Relaxed surfaces of O2ZnLi2 (P63/mmc)

Miller indices refer to the conventional cell with roughly a = 3.3 Å, c = 9.9 Å. A slab's termination, or an adsorbate's site, needn't be the most stable one. Unless it was free, the lattice is the bulk crystal's, which may come from another functional.

A (0001) slab (8 Li, 8 O and 4 Zn atoms), relaxed in r2SCAN+rVV10 with the first 10 atoms held:
20
Lattice="3.3172 0 0 -1.6586 2.8728 0 0 0 32.0301" pbc="T T F"
Zn 0 0 11.995
O 1.659 0.958 11.995
Li 1.659 0.958 13.886
O 0 0 14.478
Li 0 1.915 15.07
Zn 0 0 16.961
O 0 1.915 16.961
Li 0 1.915 18.851
O 0 0 19.443
Li 1.659 0.958 20.035
O 0 1.915 6.999
Zn 0 0 7.098
Li 0 1.915 8.907
O 0 0 9.513
Li 1.659 0.958 10.103
Zn 0 0 21.931
O 1.659 0.958 21.926
Li 1.659 0.958 23.817
O 0 0 24.425
Li 0 1.915 25.022

A (10-12) slab (20 Li, 20 O and 10 Zn atoms), relaxed in r2SCAN+rVV10 with the first 18 atoms held:
50
Lattice="3.3172 0 0 0 11.4729 0 0 0 26.493" pbc="T T F"
O 0 5.487 11.174
Li 0 1.867 11.292
Li 1.659 8.628 11.885
Zn 1.659 5.008 12.003
Zn 0 10.744 12.003
Li 0 7.124 12.121
Li 1.659 2.412 12.714
O 1.659 10.265 12.832
O 0 1.42 13.246
O 1.659 7.157 13.246
O 1.659 4.049 13.661
Li 1.659 0.429 13.779
Li 0 7.189 14.372
Zn 0 3.569 14.49
Zn 1.659 9.306 14.49
Li 1.659 5.686 14.608
Li 0 0.973 15.201
O 0 8.826 15.319
Zn 0 2.267 7.434
Li 0 9.735 7.471
O 1.659 1.437 7.633
Li 1.659 5.05 7.944
O 0 3.942 8.317
O 1.659 9.905 8.394
O 1.659 6.716 8.656
Li 1.659 3.045 9.055
Zn 1.659 0.245 9.205
Li 1.659 8.371 9.496
Zn 0 6.573 9.569
Li 0 9.906 9.614
O 0 0.201 10.276
Li 0 3.876 10.33
O 0 8.485 10.744
O 1.659 2.951 10.878
O 1.659 11.363 15.615
O 0 5.829 15.749
O 0 2.64 16.217
Li 0 10.438 16.163
Li 0 4.407 16.879
Zn 0 7.741 16.924
Li 1.659 5.942 16.997
Zn 1.659 2.596 17.288
Li 1.659 11.269 17.438
O 1.659 7.598 17.837
O 1.659 4.409 18.099
O 0 10.372 18.176
Li 1.659 9.264 18.549
O 1.659 1.404 18.86
Li 0 4.579 19.022
Zn 0 0.573 19.059

A (11-21) slab (28 Li, 28 O and 14 Zn atoms), relaxed in r2SCAN+rVV10 with the first 26 atoms held:
70
Lattice="5.7456 0 0 2.8728 10.0681 0 0 0 25.2002" pbc="T T F"
Li 1.915 3.767 10.613
O 5.746 4.351 10.711
Li 3.83 4.935 10.808
O 3.83 6.8 11.12
Zn 5.746 6.8 11.12
Li 3.83 8.665 11.431
O 5.746 9.248 11.529
Li 7.661 9.832 11.626
Zn 2.873 1.629 11.938
O 4.788 1.629 11.938
Li 4.788 3.494 12.249
O 2.873 4.078 12.347
Li 6.703 4.661 12.444
Zn 2.873 6.526 12.756
O 6.703 6.526 12.756
Li 6.703 8.391 13.067
O 2.873 8.975 13.165
Li 4.788 9.559 13.262
O 1.915 1.356 13.574
Zn 5.746 1.356 13.574
Li 1.915 3.221 13.885
O 5.746 3.804 13.983
Li 3.83 4.388 14.08
O 3.83 6.253 14.392
Zn 5.746 6.253 14.392
Li 3.83 8.118 14.703
O 1.907 2.487 6.905
Li 4.366 5.704 7.189
Zn 5.892 2.807 7.313
Li 1.973 4.288 7.467
O 5.781 4.703 7.606
O 3.911 7.42 7.728
Zn 5.68 7.764 8.177
Li 3.868 9.228 8.256
Zn 2.713 1.751 8.408
Li 4.624 0.249 8.473
O 5.758 9.694 8.503
O 4.676 2.071 8.581
Li 4.59 3.975 9.005
O 2.854 4.759 9.105
Li 6.602 5.2 9.215
Zn 2.985 6.72 9.294
O 6.804 7.081 9.507
O 2.885 9.676 9.888
Li 6.845 8.883 9.976
Li 1.948 0.038 10.123
Zn 5.739 1.795 10.245
O 1.943 1.905 10.247
O 5.746 8.762 14.784
Li 7.699 9.345 14.833
O 4.727 1.079 15.123
Zn 2.842 0.819 15.195
Li 4.635 2.862 15.513
O 2.826 3.614 15.602
Li 6.565 4.087 15.712
O 6.771 6.031 16.045
Zn 2.927 5.528 16.068
Li 6.926 8.033 16.445
O 2.898 8.853 16.47
Li 4.772 9.049 16.481
Zn 5.909 0.862 16.699
O 2.15 0.812 16.994
Li 1.919 2.642 17.008
O 5.784 2.846 17.055
Zn 5.56 6.323 17.471
Li 4.456 3.889 17.724
O 3.84 5.668 17.764
Li 3.581 7.684 17.885
O 5.568 8.141 17.901
Li 5.825 9.85 18.267

A (10-11) slab (32 Li, 32 O and 16 Zn atoms), relaxed in r2SCAN+rVV10 with the first 30 atoms held:
80
Lattice="6.6345 0 0 1.6586 10.3377 0 0 0 25.0986" pbc="T T F"
O 3.317 6.622 10.94
O 6.634 6.622 10.94
Li 1.659 9.842 10.874
Li 4.976 9.842 10.874
O 1.659 3.971 11.169
O 4.976 3.971 11.169
O 3.317 1.32 11.399
O 6.634 1.32 11.399
Li 3.317 8.439 11.465
Li 6.634 8.439 11.465
Li 3.317 3.137 11.925
Li 6.634 3.137 11.925
Zn 1.659 6.356 11.859
Zn 4.976 6.356 11.859
O 1.659 8.741 12.549
O 4.976 8.741 12.549
Zn 3.317 0.788 13.239
Zn 6.634 0.788 13.239
Li 1.659 4.008 13.174
Li 4.976 4.008 13.174
Li 3.317 9.043 13.634
Li 6.634 9.043 13.634
O 1.659 5.824 13.699
O 4.976 5.824 13.699
O 3.317 3.173 13.929
O 6.634 3.173 13.929
O 1.659 0.522 14.159
O 4.976 0.522 14.159
Li 1.659 7.64 14.225
Li 4.976 7.64 14.225
Li 1.553 8.859 7.009
O 6.529 0.354 7.15
Zn 6.585 2.253 7.667
Li 1.528 5.398 7.687
Li 5.177 5.538 7.682
O 1.642 7.248 7.985
Zn 3.287 2.812 8.106
O 6.632 4.273 8.204
Li 1.292 0.167 8.275
O 5.008 7.276 8.254
Li 5.227 0.216 8.426
O 3.324 4.679 8.444
O 1.712 1.974 8.6
O 4.874 2.033 8.701
Li 4.838 8.958 8.939
Zn 3.262 6.97 8.955
Zn 6.756 7.53 9.122
Li 5.093 3.88 9.209
Li 1.442 3.703 9.309
O 6.509 9.403 9.823
O 3.372 9.646 9.9
Zn 1.677 1.297 10.43
Li 3.274 4.801 10.433
Li 6.651 4.867 10.48
Zn 4.969 1.786 10.6
Zn 6.641 5.359 14.499
Li 4.96 2.277 14.618
Li 1.701 2.343 14.666
Zn 3.299 5.847 14.669
O 3.262 7.836 15.199
O 6.76 8.079 15.276
Li 3.534 3.441 15.789
Li 6.518 3.264 15.89
Zn 6.513 9.952 15.976
Zn 1.714 0.175 16.144
Li 1.796 8.524 16.16
O 6.736 5.111 16.398
O 3.264 5.171 16.499
O 1.652 2.466 16.655
Li 6.383 6.928 16.672
Li 3.684 6.977 16.824
O 8.261 10.206 16.844
O 4.978 2.872 16.895
Zn 1.688 4.332 16.993
O 4.992 10.234 17.114
Li 6.433 1.606 17.417
Li 3.448 1.746 17.412
Zn 5.025 4.891 17.432
O 5.081 6.791 17.948
Li 5.081 8.623 18.09

A (0001) slab (12 Li, 12 O and 6 Zn atoms), relaxed in r2SCAN+rVV10 with the first 13 atoms held:
30
Lattice="3.3172 0 0 -1.6586 2.8728 0 0 0 41.9606" pbc="T T F"
Li 0 1.915 15.07
Zn 0 0 16.961
O 0 1.915 16.961
Li 0 1.915 18.851
O 0 0 19.443
Li 1.659 0.958 20.035
Zn 0 0 21.926
O 1.659 0.958 21.926
Li 1.659 0.958 23.817
O 0 0 24.408
Li 0 1.915 25
Zn 0 0 26.891
O 0 1.915 26.891
O 0 1.915 6.999
Zn 0 0 7.098
Li 0 1.915 8.907
O 0 0 9.513
Li 1.659 0.958 10.103
Zn 0 0 11.995
O 1.659 0.958 11.995
Li 1.659 0.958 13.886
O 0 0 14.478
Li 0 1.915 28.782
O 0 0 29.374
Li 1.659 0.958 29.965
Zn 0 0 31.861
O 1.659 0.958 31.856
Li 1.659 0.958 33.747
O 0 0 34.355
Li 0 1.915 34.952
